Relaxed point defects in NbAsO5 (Cc)

Each is one defect in a periodic cell, named by the atoms that it adds and removes. Nearby atoms may have rearranged, and its site needn't be the most stable one. Unless it was free, the lattice is the bulk crystal's, which may come from another functional.

One O vacancy (As10Nb10O49), relaxed in r2SCAN:
69
Lattice="-3.8901 -7.4856 6.6212 -3.8481 -7.4856 -6.6538 11.6493 3.7428 -13.2261" pbc="T T T"
O 5.543 -5.569 -16.129
O 4.833 -7.941 -14.903
As 4.88 -4.604 -14.92
As 8.774 -0.873 -14.909
O 6.076 -3.626 -14.281
O 4.228 -5.535 -13.661
O 8.087 -1.798 -13.675
Nb 3.776 -7.381 -13.095
Nb 7.671 -3.667 -13.069
O 3.544 -9.357 -12.846
O 5.59 -7.561 -12.238
As 2.942 -10.337 -11.61
O 2.893 -7.005 -11.579
O 6.812 -3.235 -11.585
O 4.15 -3.85 -11.024
O 8.008 -0.02 -10.975
O 2.32 -9.406 -10.333
O 6.176 -5.673 -10.335
Nb 1.894 -7.544 -9.763
Nb 5.695 -3.823 -9.76
Nb 9.511 -0.065 -9.778
O 1.637 -5.582 -9.528
O 5.468 -1.844 -9.518
O 3.724 -7.369 -8.972
O -0.216 -11.123 -8.93
O 7.514 -3.626 -8.934
As 0.998 -4.579 -8.315
O 4.847 -4.239 -8.272
O 1.125 -7.908 -8.152
As 4.849 -0.906 -8.245
O -1.772 -7.395 -7.721
O 2.196 -3.609 -7.685
O 6.044 0.108 -7.657
O 0.385 -5.554 -7.049
O 4.238 -1.84 -6.997
Nb -0.23 -7.376 -6.638
Nb 3.762 -3.749 -6.399
O -0.182 -9.332 -6.224
O 3.508 -5.634 -6.158
O -2.073 -11.251 -5.732
O 5.603 -3.847 -5.568
As 2.703 -6.779 -5.069
As -0.895 -10.309 -5.028
O -0.812 -7.015 -5.002
O 2.888 -3.263 -4.933
O -3.558 -7.535 -4.433
O 0.23 -3.876 -4.386
O 4.088 -0.125 -4.235
O -1.565 -9.398 -3.78
O 2.285 -5.684 -3.742
Nb -2.009 -7.549 -3.16
Nb 1.832 -3.926 -3.161
O -2.223 -5.577 -2.91
O 1.574 -1.866 -2.919
O -4.119 -11.143 -2.318
O -0.226 -7.409 -2.282
O -2.91 -7.959 -1.699
O 0.938 -4.255 -1.65
As 0.878 -0.946 -1.719
O -1.688 -3.652 -1.023
O 0.282 -1.803 -0.407
Nb -0.085 -3.701 0.179
O -4.212 -9.375 0.41
O -0.271 -5.669 0.483
O -2.146 -7.565 0.976
As -4.845 -10.357 1.635
As -0.97 -6.622 1.697
O -0.933 -3.297 1.682
O -1.646 -5.69 2.925
